Relaxed structures from a DFT study of CNH adsorbed on Al-terminated Al3Ta(110)

They can include metastable forms and reference structures, such as a clean host or a free molecule. Learned potentials proposed many of the starting structures, and made any amorphous part.

A slab (Al66CHNTa18), relaxed in rev-vdW-DF2 with the first 48 atoms held:
87
Lattice="10.8783 0 0 -2.7196 12.8247 0 0 0 25" pbc="T T F"
Al 1.36 2.138 6
Al 4.079 2.138 6
Al 6.799 2.138 6
Al 9.518 2.138 6
Al -1.36 6.412 6
Al 1.36 6.412 6
Al 4.079 6.412 6
Al 6.799 6.412 6
Al -1.36 10.687 6
Al 1.36 10.687 6
Al 4.079 10.687 6
Al 6.799 10.687 6
Al 0 0 7.36
Ta 2.72 0 7.36
Al 5.439 0 7.36
Ta 8.159 0 7.36
Ta 0 4.275 7.36
Al 2.72 4.275 7.36
Ta 5.439 4.275 7.36
Al 8.159 4.275 7.36
Al 0 8.55 7.36
Ta 2.72 8.55 7.36
Al 5.439 8.55 7.36
Ta 8.159 8.55 7.36
Al 1.36 2.138 8.72
Al 4.079 2.138 8.72
Al 6.799 2.138 8.72
Al 9.518 2.138 8.72
Al -1.36 6.412 8.72
Al 1.36 6.412 8.72
Al 4.079 6.412 8.72
Al 6.799 6.412 8.72
Al -1.36 10.687 8.72
Al 1.36 10.687 8.72
Al 4.079 10.687 8.72
Al 6.799 10.687 8.72
Ta 0 0 10.079
Al 2.72 0 10.079
Ta 5.439 0 10.079
Al 8.159 0 10.079
Al 0 4.275 10.079
Ta 2.72 4.275 10.079
Al 5.439 4.275 10.079
Ta 8.159 4.275 10.079
Ta 0 8.55 10.079
Al 2.72 8.55 10.079
Ta 5.439 8.55 10.079
Al 8.159 8.55 10.079
Al 1.364 2.148 11.419
Al 4.074 2.149 11.42
Al 6.794 2.139 11.42
Al 9.523 2.138 11.42
Al 1.358 6.417 11.411
Al 4.082 6.421 11.412
Al 6.801 6.415 11.409
Al 9.514 6.412 11.408
Al -1.37 10.674 11.432
Al 1.37 10.673 11.434
Al 4.082 10.677 11.416
Al 6.795 10.679 11.414
Ta 0 4.282 12.765
Ta 5.439 4.282 12.77
Ta 2.721 8.531 12.775
Ta 8.156 8.535 12.769
Ta 5.436 12.805 12.775
Ta 2.719 0.066 12.904
Al 2.719 4.322 12.909
Al 8.158 4.27 13.006
Al -0.003 8.521 12.99
Al 5.44 8.533 13.011
Al 2.748 12.787 13.003
Al 8.128 12.787 13.004
Al 6.801 6.404 14.045
Al 9.515 6.406 14.047
Al 6.833 2.121 14.063
Al 9.485 2.123 14.062
Al 1.358 6.408 14.065
Al 4.082 6.405 14.065
Al -1.349 10.61 14.104
Al 1.345 10.608 14.108
Al 4.077 10.657 14.063
Al 6.801 10.659 14.062
Al 1.232 2.327 14.172
Al 4.205 2.327 14.172
C 2.718 0.875 14.673
N 2.719 1.961 15.53
H 2.721 1.8 16.547

A slab (Al66CHNTa18), relaxed in rev-vdW-DF2 with the first 48 atoms held:
87
Lattice="10.8783 0 0 -2.7196 12.8247 0 0 0 25" pbc="T T F"
Al 1.36 2.138 6
Al 4.079 2.138 6
Al 6.799 2.138 6
Al 9.518 2.138 6
Al -1.36 6.412 6
Al 1.36 6.412 6
Al 4.079 6.412 6
Al 6.799 6.412 6
Al -1.36 10.687 6
Al 1.36 10.687 6
Al 4.079 10.687 6
Al 6.799 10.687 6
Al 0 0 7.36
Ta 2.72 0 7.36
Al 5.439 0 7.36
Ta 8.159 0 7.36
Ta 0 4.275 7.36
Al 2.72 4.275 7.36
Ta 5.439 4.275 7.36
Al 8.159 4.275 7.36
Al 0 8.55 7.36
Ta 2.72 8.55 7.36
Al 5.439 8.55 7.36
Ta 8.159 8.55 7.36
Al 1.36 2.138 8.72
Al 4.079 2.138 8.72
Al 6.799 2.138 8.72
Al 9.518 2.138 8.72
Al -1.36 6.412 8.72
Al 1.36 6.412 8.72
Al 4.079 6.412 8.72
Al 6.799 6.412 8.72
Al -1.36 10.687 8.72
Al 1.36 10.687 8.72
Al 4.079 10.687 8.72
Al 6.799 10.687 8.72
Ta 0 0 10.079
Al 2.72 0 10.079
Ta 5.439 0 10.079
Al 8.159 0 10.079
Al 0 4.275 10.079
Ta 2.72 4.275 10.079
Al 5.439 4.275 10.079
Ta 8.159 4.275 10.079
Ta 0 8.55 10.079
Al 2.72 8.55 10.079
Ta 5.439 8.55 10.079
Al 8.159 8.55 10.079
Al 1.351 2.139 11.408
Al 6.802 2.141 11.399
Al 9.517 2.141 11.415
Al -1.358 6.411 11.408
Al 1.364 6.421 11.415
Al 4.089 6.41 11.42
Al 6.803 6.408 11.414
Al -1.36 10.693 11.412
Al 4.085 10.68 11.388
Al 6.801 10.685 11.41
Al 4.072 2.143 11.453
Al 1.362 10.686 11.466
Ta -0.002 4.297 12.781
Ta 5.457 4.253 12.799
Ta 8.159 8.539 12.776
Ta 2.731 8.593 12.818
Ta 0.032 12.814 12.803
Al 2.791 12.817 12.835
Ta 5.454 12.817 12.787
Al 0.013 0.006 13.028
Al 2.715 4.287 13.012
Al 8.17 4.284 13.002
Al -0.01 8.537 12.992
Al 5.457 8.534 12.991
Al 6.837 2.146 14.044
Al 4.148 10.659 14.023
Al 9.533 2.139 14.057
Al 1.337 2.198 14.057
Al 1.376 6.426 14.066
Al 4.08 6.42 14.07
Al 6.788 6.399 14.057
Al 9.512 6.421 14.053
Al -1.375 10.655 14.052
Al 6.83 10.679 14.053
Al 4.076 2.187 14.204
Al 1.32 10.588 14.315
C 3.951 0.115 14.516
N 1.576 12.073 15.499
H 2.169 12.369 16.279

A slab (Al66CHNTa18), relaxed in rev-vdW-DF2 with the first 48 atoms held:
87
Lattice="10.8783 0 0 -2.7196 12.8247 0 0 0 25" pbc="T T F"
Al 1.36 2.138 6
Al 4.079 2.138 6
Al 6.799 2.138 6
Al 9.518 2.138 6
Al -1.36 6.412 6
Al 1.36 6.412 6
Al 4.079 6.412 6
Al 6.799 6.412 6
Al -1.36 10.687 6
Al 1.36 10.687 6
Al 4.079 10.687 6
Al 6.799 10.687 6
Al 0 0 7.36
Ta 2.72 0 7.36
Al 5.439 0 7.36
Ta 8.159 0 7.36
Ta 0 4.275 7.36
Al 2.72 4.275 7.36
Ta 5.439 4.275 7.36
Al 8.159 4.275 7.36
Al 0 8.55 7.36
Ta 2.72 8.55 7.36
Al 5.439 8.55 7.36
Ta 8.159 8.55 7.36
Al 1.36 2.138 8.72
Al 4.079 2.138 8.72
Al 6.799 2.138 8.72
Al 9.518 2.138 8.72
Al -1.36 6.412 8.72
Al 1.36 6.412 8.72
Al 4.079 6.412 8.72
Al 6.799 6.412 8.72
Al -1.36 10.687 8.72
Al 1.36 10.687 8.72
Al 4.079 10.687 8.72
Al 6.799 10.687 8.72
Ta 0 0 10.079
Al 2.72 0 10.079
Ta 5.439 0 10.079
Al 8.159 0 10.079
Al 0 4.275 10.079
Ta 2.72 4.275 10.079
Al 5.439 4.275 10.079
Ta 8.159 4.275 10.079
Ta 0 8.55 10.079
Al 2.72 8.55 10.079
Ta 5.439 8.55 10.079
Al 8.159 8.55 10.079
Al 1.351 2.14 11.446
Al 6.795 2.141 11.441
Al 9.513 2.135 11.415
Al 1.325 6.446 11.395
Al 4.085 6.428 11.448
Al 6.8 6.396 11.426
Al 9.498 6.42 11.408
Al -1.363 10.697 11.413
Al 1.357 10.685 11.418
Al 4.081 10.67 11.411
Al 6.802 10.69 11.41
Al 4.073 2.127 11.453
Al 2.546 4.391 12.718
Ta 2.73 0.031 12.799
Ta -0.082 4.283 12.758
Ta 2.699 8.53 12.815
Ta 8.147 8.559 12.78
Ta 5.464 12.807 12.785
Ta 5.347 4.237 12.883
Al 2.756 12.752 12.933
Al 0.02 0.04 13.037
Al 8.104 4.265 13.037
Al 5.434 8.539 13.009
Al -0.021 8.564 13.011
Al 9.468 6.41 14.044
Al 6.815 10.682 14.045
Al 6.839 2.072 14.121
Al 9.527 2.163 14.063
Al 1.286 6.409 14.057
Al 6.773 6.453 14.084
Al -1.35 10.715 14.056
Al 1.349 10.691 14.067
Al 4.087 10.67 14.062
Al 1.455 2.289 14.151
Al 4.041 6.372 14.217
Al 4.217 1.9 14.256
C 3.832 4.193 14.305
N 3.143 3.235 15.147
H 3.098 3.473 16.144

A slab (Al66CHNTa18), relaxed in rev-vdW-DF2 with the first 48 atoms held:
87
Lattice="10.8783 0 0 -2.7196 12.8247 0 0 0 25" pbc="T T F"
Al 1.36 2.138 6
Al 4.079 2.138 6
Al 6.799 2.138 6
Al 9.518 2.138 6
Al -1.36 6.412 6
Al 1.36 6.412 6
Al 4.079 6.412 6
Al 6.799 6.412 6
Al -1.36 10.687 6
Al 1.36 10.687 6
Al 4.079 10.687 6
Al 6.799 10.687 6
Al 0 0 7.36
Ta 2.72 0 7.36
Al 5.439 0 7.36
Ta 8.159 0 7.36
Ta 0 4.275 7.36
Al 2.72 4.275 7.36
Ta 5.439 4.275 7.36
Al 8.159 4.275 7.36
Al 0 8.55 7.36
Ta 2.72 8.55 7.36
Al 5.439 8.55 7.36
Ta 8.159 8.55 7.36
Al 1.36 2.138 8.72
Al 4.079 2.138 8.72
Al 6.799 2.138 8.72
Al 9.518 2.138 8.72
Al -1.36 6.412 8.72
Al 1.36 6.412 8.72
Al 4.079 6.412 8.72
Al 6.799 6.412 8.72
Al -1.36 10.687 8.72
Al 1.36 10.687 8.72
Al 4.079 10.687 8.72
Al 6.799 10.687 8.72
Ta 0 0 10.079
Al 2.72 0 10.079
Ta 5.439 0 10.079
Al 8.159 0 10.079
Al 0 4.275 10.079
Ta 2.72 4.275 10.079
Al 5.439 4.275 10.079
Ta 8.159 4.275 10.079
Ta 0 8.55 10.079
Al 2.72 8.55 10.079
Ta 5.439 8.55 10.079
Al 8.159 8.55 10.079
Al 4.101 2.121 11.387
Al 6.813 2.133 11.411
Al 9.523 2.143 11.416
Al 1.345 6.42 11.449
Al 4.078 6.415 11.399
Al 6.798 6.42 11.41
Al -1.363 10.693 11.406
Al 1.36 10.685 11.411
Al 4.075 10.684 11.407
Al 6.791 10.679 11.403
Al 1.361 2.15 11.472
Al 9.513 6.403 11.454
Ta 2.725 0.02 12.813
Al 2.875 4.227 12.819
Ta 5.509 4.275 12.771
Ta 2.723 8.524 12.793
Ta 8.14 8.567 12.768
Ta 5.41 12.788 12.767
Ta 0.009 4.272 12.854
Al -0.033 8.585 12.955
Al 5.442 8.565 12.971
Al 2.721 12.803 13.003
Al 8.118 12.787 12.985
Al 8.187 4.288 13.059
Al 9.453 2.043 14.042
Al 4.147 2.109 14.029
Al 6.806 2.115 14.047
Al 4.1 6.423 14.036
Al 6.822 6.414 14.053
Al 9.488 6.501 14.143
Al -1.375 10.689 14.058
Al 1.349 10.687 14.06
Al 4.05 10.66 14.056
Al 6.783 10.687 14.051
Al 1.288 1.926 14.238
C 1.667 4.72 14.301
Al 1.291 6.636 14.26
N 0.99 3.672 14.927
H 0.368 3.926 15.708

A slab (Al66CHNTa18), relaxed in rev-vdW-DF2 with the first 48 atoms held:
87
Lattice="10.8783 0 0 -2.7196 12.8247 0 0 0 25" pbc="T T F"
Al 1.36 2.138 6
Al 4.079 2.138 6
Al 6.799 2.138 6
Al 9.518 2.138 6
Al -1.36 6.412 6
Al 1.36 6.412 6
Al 4.079 6.412 6
Al 6.799 6.412 6
Al -1.36 10.687 6
Al 1.36 10.687 6
Al 4.079 10.687 6
Al 6.799 10.687 6
Al 0 0 7.36
Ta 2.72 0 7.36
Al 5.439 0 7.36
Ta 8.159 0 7.36
Ta 0 4.275 7.36
Al 2.72 4.275 7.36
Ta 5.439 4.275 7.36
Al 8.159 4.275 7.36
Al 0 8.55 7.36
Ta 2.72 8.55 7.36
Al 5.439 8.55 7.36
Ta 8.159 8.55 7.36
Al 1.36 2.138 8.72
Al 4.079 2.138 8.72
Al 6.799 2.138 8.72
Al 9.518 2.138 8.72
Al -1.36 6.412 8.72
Al 1.36 6.412 8.72
Al 4.079 6.412 8.72
Al 6.799 6.412 8.72
Al -1.36 10.687 8.72
Al 1.36 10.687 8.72
Al 4.079 10.687 8.72
Al 6.799 10.687 8.72
Ta 0 0 10.079
Al 2.72 0 10.079
Ta 5.439 0 10.079
Al 8.159 0 10.079
Al 0 4.275 10.079
Ta 2.72 4.275 10.079
Al 5.439 4.275 10.079
Ta 8.159 4.275 10.079
Ta 0 8.55 10.079
Al 2.72 8.55 10.079
Ta 5.439 8.55 10.079
Al 8.159 8.55 10.079
Al 1.363 2.135 11.417
Al 4.078 2.136 11.419
Al 6.796 2.134 11.415
Al 9.519 2.136 11.409
Al 1.363 6.418 11.437
Al 6.791 6.405 11.411
Al 9.516 6.406 11.399
Al -1.352 10.696 11.41
Al 4.09 10.68 11.383
Al 6.807 10.693 11.407
Al 4.079 6.42 11.461
Al 1.36 10.678 11.475
Ta 2.721 0.001 12.82
Ta 8.179 0.017 12.779
Ta -0.012 4.28 12.787
Ta 5.431 4.282 12.801
Ta 2.743 8.525 12.805
Ta 8.159 8.559 12.753
Al -0.029 8.528 12.89
Al 0.012 0.002 13.016
Al 2.717 4.302 12.984
Al 8.147 4.274 13.001
Al 5.475 8.547 12.963
Al 2.72 12.78 13.073
Al 6.794 2.138 14.05
Al 9.531 2.152 14.048
Al 9.448 6.423 14.036
Al -1.329 10.663 14.045
Al 4.178 10.734 13.975
Al 6.847 10.682 14.046
Al 1.36 2.139 14.061
Al 4.091 2.132 14.07
Al 1.196 6.351 14.145
Al 6.812 6.427 14.053
Al 4.151 6.434 14.209
Al 1.418 10.458 14.226
C 2.595 7.489 14.872
N 2.448 8.845 15.17
H 3.28 9.221 15.665
